Relaxed structures from a DFT study of interstitial F at the C core of the basal 90° Shockley partial in SiC (P63mc)

They can include metastable forms and reference structures, such as a clean host or a free molecule. Learned potentials proposed many of the starting structures, and made any amorphous part.

The defect in the perfect supercell (C448FSi448, charge -1), relaxed in r2SCAN:
897
Lattice="18.6574 -20.1532 -1.5388 18.6574 20.1532 1.5388 0 0 12.3107" pbc="T T T"
Si 17.769 -17.632 0
C 17.769 -15.734 0
Si 15.992 -15.114 0
Si 21.324 -15.114 0
C 15.992 -13.224 0
C 21.323 -13.225 0
Si 14.215 -12.595 0
Si 19.546 -12.595 0
Si 24.877 -12.596 0
C 14.215 -10.7 0
C 19.546 -10.7 0
C 24.875 -10.702 0
Si 10.661 -10.078 0
Si 15.992 -10.077 0
Si 21.323 -10.077 0
Si 26.653 -10.079 0
C 10.662 -8.189 0
C 15.992 -8.188 0
C 21.322 -8.189 0
C 26.65 -8.19 0
Si 7.108 -7.558 0
Si 12.438 -7.558 0
Si 17.769 -7.558 0
Si 23.099 -7.558 0
Si 28.428 -7.559 0
C 7.112 -5.664 0
C 12.44 -5.663 0
C 17.769 -5.663 0
C 23.097 -5.664 0
C 28.424 -5.664 0
Si 5.333 -5.04 0
Si 10.663 -5.04 0
Si 15.992 -5.04 0
Si 21.322 -5.04 0
Si 26.651 -5.04 0
Si 31.966 -5.049 0
C 5.338 -3.15 0
C 10.664 -3.151 0
C 15.992 -3.152 0
C 21.321 -3.152 0
C 26.648 -3.151 0
C 31.981 -3.148 0
Si 3.557 -2.52 0
Si 8.886 -2.52 0
Si 14.216 -2.521 0
Si 19.545 -2.521 0
Si 24.875 -2.52 0
Si 30.209 -2.521 0
C 3.555 -0.622 0
C 8.886 -0.625 0
C 14.216 -0.626 0
C 19.545 -0.627 0
C 24.874 -0.626 0
C 30.201 -0.622 0
C 35.538 -0.602 0
Si 0.001 0.002 0
Si 5.33 -0.001 0
Si 10.662 -0.002 0
Si 15.992 -0.003 0
Si 21.322 -0.002 0
Si 26.652 -0.002 0
Si 31.978 0.009 0
Si 18.66 -20.145 1.543
C 18.659 -18.255 1.541
Si 20.435 -17.631 1.539
C 15.102 -15.734 1.54
C 20.436 -15.735 1.539
Si 18.657 -15.114 1.539
C 13.326 -13.224 1.539
C 18.658 -13.224 1.539
C 23.988 -13.227 1.539
Si 16.88 -12.595 1.539
Si 22.211 -12.596 1.539
C 11.55 -10.7 1.539
C 16.88 -10.7 1.539
C 22.211 -10.701 1.539
Si 13.326 -10.077 1.539
Si 18.657 -10.077 1.539
Si 23.988 -10.078 1.539
C 7.998 -8.189 1.539
C 13.327 -8.189 1.539
C 18.657 -8.188 1.539
C 23.986 -8.189 1.539
C 29.313 -8.193 1.54
Si 9.773 -7.558 1.539
Si 15.104 -7.558 1.539
Si 20.434 -7.558 1.539
Si 25.764 -7.559 1.539
C 9.776 -5.664 1.539
C 15.104 -5.663 1.539
C 20.433 -5.664 1.539
C 25.761 -5.664 1.539
C 31.078 -5.666 1.545
Si 7.998 -5.04 1.539
Si 13.328 -5.04 1.539
Si 18.657 -5.04 1.539
Si 23.986 -5.04 1.539
Si 29.312 -5.04 1.542
C 8 -3.151 1.539
C 13.328 -3.152 1.539
C 18.657 -3.152 1.539
C 23.985 -3.151 1.539
C 29.311 -3.15 1.54
Si 6.222 -2.52 1.539
Si 11.551 -2.521 1.539
Si 16.881 -2.521 1.539
Si 22.21 -2.521 1.539
Si 27.539 -2.52 1.539
C 0.895 -0.605 1.548
C 6.222 -0.624 1.539
C 11.551 -0.626 1.539
C 16.88 -0.627 1.539
C 22.21 -0.626 1.539
C 27.538 -0.624 1.539
C 32.86 -0.606 1.539
Si 2.667 0.004 1.541
Si 7.997 -0.002 1.539
Si 13.327 -0.002 1.539
Si 18.657 -0.002 1.539
Si 23.987 -0.002 1.539
Si 29.317 -0.001 1.539
Si 34.649 0.002 1.539
C 2.67 1.895 1.539
C 7.998 1.887 1.539
C 13.327 1.885 1.539
C 18.657 1.885 1.539
C 23.987 1.886 1.539
C 29.317 1.89 1.539
C 34.647 1.896 1.541
Si 4.444 2.521 1.539
Si 9.773 2.517 1.539
Si 15.104 2.517 1.539
Si 20.434 2.517 1.539
Si 25.765 2.518 1.539
Si 31.095 2.522 1.54
C 4.444 4.416 1.539
C 9.774 4.412 1.539
C 15.104 4.41 1.539
C 20.435 4.41 1.539
C 25.765 4.413 1.539
C 31.094 4.418 1.54
Si 7.997 5.036 1.539
Si 13.327 5.035 1.539
Si 18.657 5.035 1.539
Si 23.988 5.036 1.539
Si 29.318 5.038 1.539
C 7.996 6.925 1.539
C 13.326 6.921 1.539
C 18.658 6.92 1.539
C 23.988 6.924 1.539
C 29.318 6.927 1.539
Si 11.548 7.552 1.539
Si 16.881 7.555 1.539
Si 22.211 7.556 1.539
Si 27.541 7.557 1.539
C 11.543 9.441 1.539
C 16.881 9.445 1.539
C 22.212 9.449 1.539
C 27.542 9.452 1.539
Si 13.32 10.065 1.539
Si 18.659 10.073 1.539
Si 23.987 10.076 1.539
C 13.31 11.938 1.539
C 18.662 11.953 1.539
C 23.99 11.963 1.539
Si 15.085 12.577 1.539
Si 20.435 12.597 1.539
C 15.026 14.432 1.539
C 20.453 14.486 1.539
Si 18.661 15.116 1.539
F 16.881 15.774 1.539
C 18.748 17.069 1.539
Si 16.88 17.643 1.539
Si 32.858 -2.502 1.555
Si 17.768 -17.63 3.078
C 17.768 -15.734 3.078
Si 15.991 -15.113 3.078
Si 21.323 -15.115 3.078
C 15.992 -13.224 3.078
C 21.323 -13.225 3.078
Si 14.215 -12.595 3.078
Si 19.546 -12.595 3.078
Si 24.877 -12.596 3.078
C 14.215 -10.7 3.078
C 19.546 -10.7 3.078
C 24.875 -10.702 3.078
Si 10.661 -10.078 3.078
Si 15.992 -10.077 3.078
Si 21.323 -10.077 3.078
Si 26.653 -10.078 3.078
C 10.663 -8.189 3.078
C 15.992 -8.188 3.078
C 21.321 -8.189 3.078
C 26.65 -8.19 3.078
Si 7.109 -7.558 3.078
Si 12.439 -7.558 3.078
Si 17.769 -7.558 3.078
Si 23.099 -7.558 3.078
Si 28.428 -7.559 3.078
C 7.114 -5.664 3.079
C 12.44 -5.663 3.078
C 17.769 -5.663 3.078
C 23.097 -5.664 3.078
C 28.421 -5.664 3.08
Si 5.335 -5.04 3.079
Si 10.663 -5.04 3.078
Si 15.992 -5.04 3.078
Si 21.322 -5.04 3.078
Si 26.649 -5.04 3.079
Si 31.981 -5.04 3.079
C 5.341 -3.15 3.081
C 10.664 -3.151 3.078
C 15.992 -3.152 3.078
C 21.321 -3.152 3.077
C 26.648 -3.151 3.078
C 31.965 -3.149 3.086
Si 3.562 -2.52 3.081
Si 8.887 -2.52 3.078
Si 14.216 -2.521 3.078
Si 19.545 -2.521 3.078
Si 24.874 -2.52 3.078
Si 30.199 -2.521 3.082
C 3.559 -0.622 3.079
C 8.887 -0.625 3.078
C 14.216 -0.626 3.078
C 19.545 -0.627 3.078
C 24.874 -0.625 3.078
C 30.202 -0.623 3.079
C 35.544 -0.605 3.086
Si 5.332 -0.001 3.078
Si 10.662 -0.002 3.078
Si 15.992 -0.003 3.078
Si 21.322 -0.002 3.078
Si 26.652 -0.002 3.078
Si 31.981 0.004 3.078
C 5.333 1.889 3.078
C 10.662 1.886 3.078
C 15.992 1.885 3.078
C 21.322 1.885 3.078
C 26.652 1.888 3.078
C 31.981 1.895 3.08
Si 7.108 2.518 3.078
Si 12.439 2.517 3.078
Si 17.769 2.517 3.078
Si 23.099 2.517 3.078
Si 28.43 2.519 3.078
Si 33.76 2.523 3.078
C 7.109 4.413 3.078
C 12.438 4.411 3.078
C 17.769 4.409 3.078
C 23.1 4.411 3.078
C 28.429 4.414 3.078
Si 5.332 5.038 3.078
Si 10.662 5.035 3.078
Si 15.992 5.035 3.078
Si 21.323 5.035 3.078
Si 26.653 5.037 3.078
Si 31.983 5.039 3.079
C 10.66 6.922 3.079
C 15.992 6.92 3.078
C 21.324 6.922 3.078
C 26.653 6.926 3.078
Si 8.884 7.556 3.078
Si 14.215 7.554 3.078
Si 19.547 7.553 3.078
Si 24.876 7.557 3.078
Si 30.207 7.558 3.078
C 8.882 9.449 3.078
C 14.213 9.444 3.078
C 19.548 9.443 3.079
C 24.877 9.451 3.078
Si 10.66 10.073 3.078
Si 15.992 10.073 3.079
Si 21.322 10.074 3.078
Si 26.653 10.075 3.078
C 15.991 11.953 3.08
C 21.326 11.96 3.079
Si 12.435 12.591 3.077
Si 17.779 12.577 3.094
Si 23.1 12.596 3.078
C 17.808 14.431 3.142
C 23.108 14.49 3.08
Si 15.99 15.116 3.08
Si 21.326 15.114 3.079
C 21.342 17.005 3.087
Si 19.568 17.651 3.081
C 15.947 17.069 3.153
C 18.657 -18.261 4.616
Si 20.434 -17.634 4.616
C 15.101 -15.734 4.617
C 20.434 -15.737 4.616
Si 18.657 -15.114 4.616
C 13.326 -13.224 4.617
C 18.658 -13.224 4.616
C 23.988 -13.227 4.617
Si 16.88 -12.595 4.617
Si 22.211 -12.596 4.617
C 11.55 -10.7 4.617
C 16.88 -10.699 4.617
C 22.21 -10.701 4.617
Si 13.326 -10.077 4.617
Si 18.657 -10.077 4.617
Si 23.988 -10.078 4.617
C 7.999 -8.19 4.617
C 13.327 -8.189 4.617
C 18.657 -8.188 4.617
C 23.986 -8.189 4.617
C 29.316 -8.19 4.617
Si 9.774 -7.558 4.617
Si 15.104 -7.558 4.617
Si 20.434 -7.558 4.617
Si 25.763 -7.558 4.617
C 9.777 -5.664 4.617
C 15.104 -5.663 4.617
C 20.433 -5.663 4.616
C 25.759 -5.664 4.617
C 31.088 -5.664 4.619
Si 8 -5.04 4.617
Si 13.328 -5.04 4.617
Si 18.657 -5.04 4.617
Si 23.985 -5.04 4.617
Si 29.314 -5.04 4.618
C 8.002 -3.151 4.617
C 13.328 -3.152 4.617
C 18.657 -3.152 4.617
C 23.984 -3.151 4.616
C 29.308 -3.151 4.62
Si 6.224 -2.52 4.618
Si 11.552 -2.521 4.617
Si 16.88 -2.521 4.617
Si 22.209 -2.521 4.616
Si 27.537 -2.52 4.618
Si 32.871 -2.521 4.617
C 0.892 -0.621 4.618
C 6.223 -0.624 4.617
C 11.551 -0.626 4.617
C 16.88 -0.627 4.617
C 22.209 -0.626 4.617
C 27.538 -0.624 4.617
C 32.872 -0.621 4.616
Si 2.667 -0.001 4.617
Si 7.998 -0.002 4.617
Si 13.327 -0.002 4.617
Si 18.657 -0.003 4.617
Si 23.987 -0.002 4.617
Si 29.317 -0.001 4.617
Si 34.651 0.005 4.618
C 2.667 1.89 4.617
C 7.998 1.887 4.617
C 13.327 1.885 4.617
C 18.657 1.885 4.617
C 23.987 1.886 4.617
C 29.316 1.889 4.617
C 34.647 1.896 4.619
Si 4.443 2.519 4.617
Si 9.774 2.518 4.617
Si 15.104 2.517 4.617
Si 20.434 2.517 4.617
Si 25.764 2.518 4.617
Si 31.094 2.521 4.618
C 4.443 4.415 4.617
C 9.774 4.412 4.617
C 15.104 4.41 4.617
C 20.435 4.41 4.617
C 25.764 4.413 4.617
C 31.094 4.417 4.617
Si 7.997 5.037 4.617
Si 13.327 5.035 4.617
Si 18.657 5.034 4.617
Si 23.988 5.036 4.617
Si 29.318 5.038 4.617
C 7.996 6.925 4.617
C 13.326 6.922 4.617
C 18.658 6.92 4.617
C 23.989 6.924 4.617
C 29.318 6.927 4.617
Si 11.55 7.556 4.617
Si 16.881 7.554 4.617
Si 22.211 7.555 4.617
Si 27.541 7.557 4.617
C 11.548 9.449 4.617
C 16.882 9.443 4.618
C 22.213 9.448 4.617
C 27.542 9.452 4.617
Si 13.327 10.075 4.616
Si 18.662 10.064 4.623
Si 23.988 10.075 4.617
C 18.667 11.937 4.629
C 13.324 11.96 4.617
C 23.991 11.963 4.617
Si 15.104 12.597 4.617
Si 20.436 12.591 4.619
C 15.094 14.485 4.628
C 20.45 14.487 4.625
Si 18.667 15.104 4.629
C 18.659 17.006 4.615
Si 16.873 17.651 4.634
Si 17.768 -17.63 6.155
C 17.768 -15.734 6.155
Si 15.991 -15.113 6.155
Si 21.323 -15.115 6.155
C 15.992 -13.224 6.155
C 21.323 -13.225 6.155
Si 14.215 -12.595 6.155
Si 19.546 -12.595 6.155
Si 24.877 -12.596 6.155
C 14.215 -10.7 6.155
C 19.545 -10.7 6.155
C 24.876 -10.702 6.155
Si 10.661 -10.078 6.155
Si 15.992 -10.077 6.155
Si 21.322 -10.077 6.155
Si 26.653 -10.078 6.155
C 10.663 -8.189 6.155
C 15.992 -8.188 6.155
C 21.321 -8.189 6.155
C 26.651 -8.19 6.155
Si 7.11 -7.558 6.155
Si 12.439 -7.558 6.155
Si 17.769 -7.558 6.155
Si 23.098 -7.558 6.155
Si 28.429 -7.558 6.156
C 7.115 -5.664 6.155
C 12.441 -5.664 6.155
C 17.769 -5.663 6.155
C 23.096 -5.664 6.155
C 28.423 -5.664 6.156
Si 5.337 -5.039 6.155
Si 10.664 -5.04 6.155
Si 15.992 -5.04 6.155
Si 21.321 -5.04 6.155
Si 26.649 -5.04 6.155
Si 31.983 -5.04 6.156
C 10.665 -3.151 6.155
C 15.992 -3.152 6.155
C 21.321 -3.152 6.155
C 26.645 -3.151 6.155
C 5.337 -3.15 6.155
C 31.978 -3.15 6.156
Si 3.556 -2.519 6.155
Si 8.888 -2.52 6.155
Si 14.216 -2.521 6.155
Si 19.545 -2.521 6.155
Si 24.873 -2.52 6.155
Si 30.204 -2.521 6.156
C 3.558 -0.623 6.155
C 8.888 -0.625 6.155
C 14.216 -0.626 6.155
C 19.545 -0.627 6.155
C 24.873 -0.626 6.155
C 30.205 -0.624 6.156
C 35.539 -0.621 6.155
Si 0.001 -0.001 6.155
Si 5.332 -0.001 6.155
Si 10.663 -0.002 6.155
Si 15.992 -0.003 6.155
Si 21.322 -0.003 6.155
Si 26.651 -0.001 6.155
Si 31.985 -0.001 6.155
C 5.333 1.889 6.155
C 10.663 1.886 6.156
C 15.992 1.885 6.155
C 21.322 1.885 6.155
C 26.651 1.888 6.155
C 31.982 1.891 6.155
Si 7.108 2.518 6.155
Si 12.439 2.518 6.155
Si 17.769 2.516 6.155
Si 23.099 2.517 6.155
Si 28.429 2.519 6.155
Si 33.759 2.523 6.155
C 7.108 4.413 6.155
C 12.439 4.411 6.156
C 17.769 4.409 6.155
C 23.1 4.411 6.155
C 28.429 4.414 6.155
Si 5.331 5.037 6.155
Si 10.662 5.036 6.156
Si 15.992 5.035 6.156
Si 21.323 5.034 6.155
Si 26.653 5.037 6.155
Si 31.983 5.04 6.156
C 10.661 6.924 6.156
C 15.992 6.921 6.156
C 21.325 6.92 6.156
C 26.654 6.926 6.155
Si 8.885 7.557 6.156
Si 14.216 7.556 6.156
Si 19.548 7.551 6.157
Si 24.877 7.556 6.155
Si 30.207 7.558 6.155
C 14.215 9.449 6.156
C 19.551 9.439 6.159
C 8.883 9.451 6.156
C 24.878 9.45 6.155
Si 10.662 10.075 6.155
Si 15.994 10.075 6.155
Si 21.324 10.072 6.157
Si 26.654 10.075 6.155
C 15.993 11.96 6.157
C 21.328 11.96 6.157
Si 12.438 12.596 6.155
Si 17.773 12.591 6.156
Si 23.102 12.595 6.156
C 17.771 14.487 6.165
C 23.109 14.489 6.158
Si 15.992 15.113 6.155
Si 21.33 15.113 6.157
C 15.992 17.005 6.167
C 21.329 17.004 6.157
Si 19.546 17.633 6.152
Si 18.66 -20.145 7.69
C 18.659 -18.254 7.692
Si 20.435 -17.631 7.694
C 15.102 -15.734 7.694
C 20.435 -15.735 7.694
Si 18.657 -15.114 7.694
C 13.326 -13.224 7.694
C 18.657 -13.224 7.694
C 23.988 -13.227 7.694
Si 16.88 -12.595 7.694
Si 22.211 -12.596 7.694
C 11.55 -10.7 7.694
C 16.88 -10.7 7.694
C 22.21 -10.701 7.694
Si 13.326 -10.077 7.694
Si 18.657 -10.077 7.694
Si 23.988 -10.078 7.694
C 7.999 -8.19 7.694
C 13.327 -8.189 7.694
C 18.657 -8.188 7.694
C 23.986 -8.189 7.694
C 29.316 -8.19 7.694
Si 9.774 -7.558 7.694
Si 15.104 -7.558 7.694
Si 20.434 -7.558 7.694
Si 25.763 -7.558 7.694
C 9.777 -5.664 7.694
C 15.105 -5.663 7.694
C 20.433 -5.663 7.694
C 25.759 -5.664 7.694
C 31.088 -5.664 7.692
Si 8 -5.04 7.694
Si 13.328 -5.04 7.694
Si 18.657 -5.04 7.694
Si 23.985 -5.04 7.694
Si 29.315 -5.04 7.693
C 8.002 -3.151 7.693
C 13.329 -3.152 7.694
C 18.657 -3.152 7.694
C 23.984 -3.151 7.694
C 29.308 -3.151 7.692
Si 6.224 -2.52 7.693
Si 11.552 -2.521 7.694
Si 16.88 -2.521 7.694
Si 22.209 -2.521 7.694
Si 27.537 -2.52 7.693
Si 32.871 -2.521 7.694
C 0.892 -0.621 7.692
C 6.223 -0.624 7.694
C 11.551 -0.626 7.694
C 16.88 -0.627 7.694
C 22.209 -0.626 7.694
C 27.538 -0.624 7.694
C 32.872 -0.621 7.695
Si 2.667 -0.001 7.694
Si 7.998 -0.002 7.694
Si 13.327 -0.002 7.694
Si 18.657 -0.003 7.694
Si 23.987 -0.002 7.694
Si 29.317 -0.001 7.694
Si 34.651 0.005 7.693
C 2.667 1.89 7.694
C 7.998 1.887 7.694
C 13.327 1.885 7.694
C 18.657 1.885 7.694
C 23.987 1.886 7.694
C 29.316 1.889 7.694
C 34.647 1.896 7.692
Si 4.443 2.519 7.694
Si 9.774 2.518 7.694
Si 15.104 2.517 7.694
Si 20.434 2.516 7.694
Si 25.764 2.518 7.694
Si 31.094 2.521 7.693
C 4.443 4.415 7.694
C 9.774 4.412 7.694
C 15.104 4.41 7.694
C 20.435 4.41 7.694
C 25.765 4.413 7.694
C 31.094 4.417 7.694
Si 7.997 5.037 7.694
Si 13.327 5.036 7.694
Si 18.657 5.033 7.694
Si 23.988 5.036 7.694
Si 29.318 5.038 7.694
C 7.996 6.925 7.694
C 13.327 6.923 7.694
C 18.657 6.918 7.694
C 23.989 6.923 7.694
C 29.318 6.927 7.694
Si 11.55 7.557 7.694
Si 16.881 7.554 7.694
Si 22.212 7.554 7.694
Si 27.541 7.557 7.694
C 16.882 9.446 7.694
C 22.215 9.447 7.694
C 11.549 9.45 7.694
C 27.543 9.452 7.694
Si 13.328 10.076 7.694
Si 18.661 10.071 7.694
Si 23.989 10.075 7.694
C 13.326 11.963 7.694
C 18.662 11.957 7.694
C 23.993 11.962 7.694
Si 15.106 12.596 7.694
Si 20.436 12.594 7.694
C 15.102 14.489 7.694
C 20.44 14.489 7.694
Si 18.657 15.113 7.694
C 18.661 17.005 7.694
Si 16.88 17.632 7.694
Si 17.769 -17.632 9.233
C 17.769 -15.734 9.233
Si 15.991 -15.114 9.233
Si 21.324 -15.114 9.233
C 15.992 -13.224 9.233
C 21.323 -13.225 9.233
Si 14.215 -12.595 9.233
Si 19.546 -12.595 9.233
Si 24.877 -12.596 9.233
C 14.215 -10.7 9.233
C 19.545 -10.7 9.233
C 24.875 -10.702 9.233
Si 10.661 -10.078 9.233
Si 15.992 -10.077 9.233
Si 21.322 -10.077 9.233
Si 26.653 -10.078 9.233
C 10.663 -8.189 9.233
C 15.992 -8.188 9.233
C 21.321 -8.189 9.233
C 26.65 -8.19 9.233
Si 7.109 -7.558 9.233
Si 12.439 -7.558 9.233
Si 17.769 -7.558 9.233
Si 23.099 -7.558 9.233
Si 28.428 -7.559 9.233
C 7.114 -5.664 9.232
C 12.44 -5.664 9.233
C 17.769 -5.663 9.233
C 23.097 -5.664 9.233
C 28.421 -5.664 9.231
Si 5.335 -5.04 9.232
Si 10.663 -5.04 9.233
Si 15.992 -5.04 9.233
Si 21.322 -5.04 9.233
Si 26.649 -5.04 9.232
Si 31.981 -5.04 9.233
C 5.341 -3.15 9.23
C 10.664 -3.151 9.233
C 15.992 -3.152 9.233
C 21.321 -3.152 9.233
C 26.648 -3.151 9.233
C 31.965 -3.149 9.225
Si 3.563 -2.52 9.23
Si 8.887 -2.52 9.233
Si 14.216 -2.521 9.233
Si 19.545 -2.521 9.233
Si 24.874 -2.52 9.233
Si 30.199 -2.521 9.229
C 3.559 -0.622 9.231
C 8.887 -0.625 9.233
C 14.216 -0.626 9.233
C 19.545 -0.627 9.233
C 24.874 -0.626 9.233
C 30.202 -0.623 9.232
C 35.544 -0.605 9.225
Si 5.332 -0.001 9.232
Si 10.662 -0.002 9.233
Si 15.992 -0.003 9.233
Si 21.322 -0.003 9.233
Si 26.652 -0.002 9.233
Si 31.981 0.004 9.233
C 5.333 1.889 9.233
C 10.663 1.886 9.233
C 15.992 1.885 9.233
C 21.322 1.885 9.233
C 26.652 1.888 9.233
C 31.981 1.895 9.231
Si 7.108 2.518 9.233
Si 12.439 2.517 9.233
Si 17.769 2.516 9.233
Si 23.1 2.517 9.233
Si 28.43 2.519 9.233
Si 33.76 2.523 9.232
C 7.109 4.413 9.233
C 12.438 4.411 9.233
C 17.769 4.409 9.233
C 23.1 4.411 9.233
C 28.429 4.414 9.233
Si 5.331 5.038 9.233
Si 10.662 5.036 9.233
Si 15.992 5.035 9.233
Si 21.323 5.034 9.233
Si 26.653 5.037 9.233
Si 31.983 5.039 9.233
C 10.661 6.924 9.233
C 15.992 6.921 9.233
C 21.325 6.92 9.233
C 26.654 6.926 9.233
Si 8.885 7.557 9.233
Si 14.216 7.556 9.233
Si 19.548 7.551 9.231
Si 24.877 7.556 9.233
Si 30.207 7.558 9.233
C 14.215 9.449 9.233
C 19.551 9.439 9.229
C 8.883 9.451 9.233
C 24.878 9.45 9.233
Si 10.662 10.075 9.233
Si 15.994 10.075 9.233
Si 21.324 10.072 9.232
Si 26.654 10.075 9.233
C 15.993 11.96 9.232
C 21.328 11.96 9.231
Si 12.438 12.596 9.234
Si 17.773 12.591 9.233
Si 23.102 12.595 9.232
C 17.772 14.487 9.223
C 23.109 14.489 9.23
Si 15.992 15.113 9.234
Si 21.33 15.113 9.231
C 15.992 17.005 9.222
C 21.329 17.004 9.232
Si 19.546 17.633 9.236
C 18.66 -18.257 10.772
Si 20.435 -17.631 10.772
C 15.103 -15.734 10.772
C 20.436 -15.735 10.772
Si 18.657 -15.114 10.772
C 13.326 -13.225 10.772
C 18.658 -13.224 10.772
C 23.988 -13.226 10.772
Si 16.88 -12.595 10.772
Si 22.211 -12.595 10.772
C 11.55 -10.701 10.772
C 16.88 -10.7 10.772
C 22.211 -10.701 10.772
Si 13.326 -10.077 10.772
Si 18.657 -10.077 10.772
Si 23.988 -10.078 10.772
C 7.998 -8.189 10.772
C 13.327 -8.189 10.772
C 18.657 -8.188 10.772
C 23.986 -8.189 10.772
C 29.313 -8.193 10.771
Si 9.773 -7.558 10.772
Si 15.104 -7.558 10.772
Si 20.434 -7.558 10.772
Si 25.764 -7.559 10.772
C 9.776 -5.664 10.772
C 15.104 -5.664 10.772
C 20.433 -5.664 10.772
C 25.761 -5.664 10.772
C 31.078 -5.666 10.766
Si 7.998 -5.04 10.772
Si 13.328 -5.04 10.772
Si 18.657 -5.04 10.772
Si 23.986 -5.04 10.772
Si 29.312 -5.04 10.769
C 8 -3.151 10.772
C 13.328 -3.152 10.772
C 18.657 -3.152 10.772
C 23.985 -3.151 10.772
C 29.312 -3.15 10.771
Si 6.222 -2.52 10.771
Si 11.551 -2.521 10.772
Si 16.881 -2.521 10.772
Si 22.21 -2.521 10.772
Si 27.539 -2.52 10.772
Si 32.858 -2.502 10.756
C 0.895 -0.606 10.763
C 6.222 -0.624 10.772
C 11.551 -0.626 10.772
C 16.88 -0.627 10.772
C 22.21 -0.626 10.772
C 27.538 -0.624 10.772
C 32.86 -0.606 10.772
Si 2.667 0.004 10.77
Si 7.997 -0.002 10.772
Si 13.327 -0.002 10.772
Si 18.657 -0.003 10.772
Si 23.987 -0.002 10.772
Si 29.317 -0.001 10.772
Si 34.649 0.002 10.772
C 2.67 1.895 10.771
C 7.998 1.887 10.772
C 13.327 1.885 10.772
C 18.657 1.885 10.772
C 23.987 1.886 10.772
C 29.317 1.89 10.772
C 34.647 1.896 10.77
Si 4.444 2.521 10.772
Si 9.773 2.518 10.772
Si 15.104 2.517 10.772
Si 20.434 2.517 10.772
Si 25.765 2.518 10.772
Si 31.095 2.522 10.771
C 4.444 4.416 10.772
C 9.773 4.412 10.771
C 15.104 4.41 10.772
C 20.435 4.41 10.772
C 25.765 4.413 10.772
C 31.094 4.418 10.771
Si 7.997 5.037 10.772
Si 13.327 5.035 10.772
Si 18.657 5.034 10.772
Si 23.988 5.036 10.772
Si 29.318 5.038 10.772
C 7.996 6.925 10.771
C 13.326 6.922 10.771
C 18.658 6.92 10.771
C 23.989 6.924 10.772
C 29.318 6.927 10.772
Si 11.55 7.556 10.772
Si 16.881 7.554 10.772
Si 22.211 7.555 10.772
Si 27.541 7.557 10.772
C 11.548 9.449 10.772
C 16.882 9.443 10.771
C 22.213 9.448 10.771
C 27.542 9.452 10.772
Si 13.327 10.075 10.773
Si 18.662 10.064 10.766
Si 23.988 10.075 10.772
C 18.667 11.937 10.76
C 13.324 11.96 10.772
C 23.991 11.963 10.772
Si 15.104 12.597 10.772
Si 20.436 12.591 10.769
C 15.094 14.485 10.76
C 20.45 14.487 10.764
Si 18.667 15.104 10.759
C 18.659 17.006 10.773
Si 16.873 17.651 10.755
C 17.808 14.431 12.246
C 15.947 17.069 12.236
C 5.333 1.889 12.311
C 10.662 1.886 12.311
C 15.992 1.885 12.311
C 21.322 1.885 12.311
C 26.652 1.888 12.311
C 31.98 1.898 12.311
Si 7.108 2.518 12.311
Si 12.439 2.517 12.311
Si 17.769 2.517 12.311
Si 23.1 2.517 12.311
Si 28.43 2.519 12.311
Si 33.761 2.522 12.311
C 7.109 4.413 12.311
C 12.438 4.411 12.311
C 17.769 4.409 12.311
C 23.1 4.411 12.311
C 28.43 4.414 12.311
Si 5.332 5.038 12.311
Si 10.662 5.035 12.31
Si 15.992 5.035 12.311
Si 21.323 5.035 12.311
Si 26.653 5.037 12.311
Si 31.983 5.039 12.311
C 10.66 6.922 12.31
C 15.992 6.92 12.311
C 21.324 6.922 12.311
C 26.653 6.926 12.311
Si 8.884 7.556 12.311
Si 14.215 7.554 12.31
Si 19.547 7.553 12.311
Si 24.876 7.557 12.311
Si 30.207 7.558 12.311
C 8.882 9.449 12.31
C 14.213 9.444 12.311
C 19.548 9.443 12.31
C 24.877 9.451 12.311
Si 10.66 10.073 12.311
Si 15.992 10.073 12.31
Si 21.322 10.074 12.31
Si 26.653 10.075 12.311
C 15.991 11.953 12.309
C 21.326 11.96 12.309
Si 12.435 12.591 12.312
Si 17.779 12.577 12.294
Si 23.1 12.596 12.31
C 23.108 14.49 12.309
Si 15.99 15.116 12.309
Si 21.326 15.114 12.31
C 21.342 17.005 12.301
Si 19.568 17.651 12.307
